Relaxed surfaces of Mg3HgTe4 (P-43m)

Miller indices refer to the conventional cell with roughly a = 6.5 Å. A slab's termination, or an adsorbate's site, needn't be the most stable one. Unless it was free, the lattice is the bulk crystal's, which may come from another functional.

A (110) slab (3 Hg, 9 Mg and 12 Te atoms), relaxed in r2SCAN+rVV10 with the first 8 atoms held:
24
Lattice="6.459 0 0 0 9.1344 0 0 0 25.773" pbc="T T F"
Te 1.639 4.567 11.727
Te 1.639 0 11.797
Mg 3.229 2.284 11.762
Mg 3.229 6.851 11.762
Mg 0 0 14.046
Te 4.819 2.249 14.046
Hg 0 4.567 14.046
Te 4.819 6.886 14.046
Te 1.525 0 6.905
Te 1.465 4.567 7.056
Mg 2.781 2.285 7.729
Mg 2.781 6.849 7.729
Hg 0.169 0 9.343
Mg 0.015 4.567 9.41
Te 4.864 2.282 9.51
Te 4.864 6.853 9.51
Te 1.689 0 16.247
Te 1.7 4.567 16.327
Mg 3.292 2.278 16.413
Mg 3.292 6.856 16.413
Hg 5.974 0 18.002
Mg 6.038 4.567 18.042
Te 4.697 2.314 18.794
Te 4.697 6.82 18.794

A (210) slab (4 Hg, 12 Mg and 16 Te atoms), relaxed in r2SCAN+rVV10 with the first 14 atoms held:
32
Lattice="6.459 0 0 0 14.4427 0 0 0 27.3184" pbc="T T F"
Hg 0 2.889 11.493
Mg 3.229 10.11 11.493
Te 4.819 5.088 12.226
Te 1.639 12.287 12.182
Mg 3.229 0 12.937
Mg 0 7.221 12.937
Te 4.819 9.355 13.648
Te 1.639 2.155 13.692
Mg 3.229 4.333 14.381
Hg 0 11.554 14.381
Te 1.639 6.51 15.07
Te 4.819 13.754 15.115
Mg 0 1.444 15.826
Mg 3.229 8.666 15.826
Te 1.328 13.906 7.851
Mg 2.465 1.551 9.137
Te 1.238 3.919 9.164
Te 4.873 10.711 9.349
Mg 3.201 12.759 9.359
Mg 6.375 12.891 10.011
Mg 2.709 5.758 10.572
Te 4.66 0.683 10.662
Te 1.449 8.11 10.759
Te 4.635 3.409 16.607
Te 1.651 10.878 16.589
Hg 5.897 5.84 16.672
Mg 3.173 13.133 17.292
Te 1.821 1.041 17.973
Te 4.574 7.815 18.113
Mg 5.903 10.145 18.05
Hg 6.434 13.814 18.83
Te 4.566 12.077 19.52

A (331) slab (7 Hg, 21 Mg and 28 Te atoms), relaxed in r2SCAN+rVV10 with the first 24 atoms held:
56
Lattice="9.1344 0 0 4.5672 19.9079 0 0 0 23.6096" pbc="T T F"
Te 2.319 2.595 10.146
Te 6.816 2.595 10.146
Te 9.134 12.606 10.124
Te 4.567 12.589 10.192
Mg 4.567 4.191 10.522
Hg 9.134 4.191 10.522
Mg 6.851 14.145 10.522
Mg 11.418 14.145 10.522
Te 2.319 8.882 11.628
Te 6.816 8.882 11.628
Te 9.134 18.892 11.605
Te 4.567 18.876 11.674
Mg 2.284 0.524 12.004
Mg 6.851 0.524 12.004
Mg 4.567 10.478 12.004
Hg 9.134 10.478 12.004
Te 4.567 5.271 13.087
Te 6.816 15.169 13.11
Te 11.453 15.169 13.11
Te 9.134 5.255 13.155
Mg 2.284 6.811 13.486
Mg 6.851 6.811 13.486
Mg 4.567 16.765 13.486
Hg 9.134 16.765 13.486
Te 4.567 19.742 6.936
Te 2.242 9.715 7.019
Te 6.892 9.715 7.019
Te 9.134 19.706 7.089
Mg 2.259 0.826 8.006
Mg 6.875 0.826 8.006
Hg 4.567 10.723 8.029
Mg 9.134 10.85 7.999
Te 9.134 6.125 8.55
Te 6.934 16.018 8.563
Te 11.334 16.018 8.563
Hg 4.567 17.449 8.603
Te 4.567 6.258 8.799
Mg 2.236 7.678 8.935
Mg 6.898 7.678 8.935
Mg 9.134 17.628 8.927
Mg 9.134 2.83 14.266
Hg 4.567 2.928 14.413
Mg 6.831 12.823 14.369
Mg 11.438 12.823 14.369
Te 4.567 11.377 14.747
Te 2.272 1.42 14.773
Te 6.862 1.42 14.773
Te 9.134 11.531 14.923
Mg 9.134 8.93 15.706
Mg 6.869 18.727 15.741
Mg 11.399 18.727 15.741
Hg 4.567 8.737 15.829
Te 2.207 7.439 16.213
Te 6.927 7.439 16.213
Te 4.567 17.406 16.214
Te 9.134 17.379 16.301

A (110) slab (6 Hg, 18 Mg and 24 Te atoms), relaxed in r2SCAN+rVV10:
48
Lattice="9.1344 0 0 0 12.9179 0 0 0 28.0916" pbc="T T F"
Te 0 11.352 6.853
Te 4.567 11.313 7.1
Mg 2.223 10.256 7.872
Mg 6.911 10.256 7.872
Hg 0 0.335 8.99
Te 2.359 1.783 9.193
Te 6.775 1.783 9.193
Mg 4.567 0.12 9.296
Te 2.28 7.975 9.501
Te 6.855 7.975 9.501
Mg 4.567 6.636 10.16
Hg 0 6.597 10.336
Te 0 11.241 11.508
Mg 2.298 2.916 11.644
Mg 6.837 2.916 11.644
Te 4.567 11.196 11.56
Mg 2.242 9.66 11.843
Mg 6.892 9.66 11.843
Te 4.567 4.574 11.874
Te 0 4.525 12.07
Mg 0 12.739 13.812
Hg 4.567 12.727 13.9
Te 2.249 7.935 14.041
Te 6.886 7.935 14.041
Te 2.249 1.476 14.051
Te 6.886 1.476 14.051
Hg 4.567 6.268 14.192
Mg 0 6.28 14.279
Te 0 10.984 16.021
Mg 2.242 3.201 16.248
Mg 6.892 3.201 16.248
Te 4.567 11.033 16.218
Mg 2.298 9.375 16.447
Mg 6.837 9.375 16.447
Te 4.567 4.737 16.531
Te 0 4.782 16.583
Hg 0 0.138 17.755
Mg 4.567 0.177 17.932
Te 2.28 1.516 18.59
Te 6.855 1.516 18.59
Mg 4.567 6.579 18.796
Te 2.359 8.242 18.899
Te 6.775 8.242 18.899
Hg 0 6.794 19.102
Mg 2.223 3.797 20.22
Mg 6.911 3.797 20.22
Te 4.567 4.854 20.991
Te 0 4.893 21.239
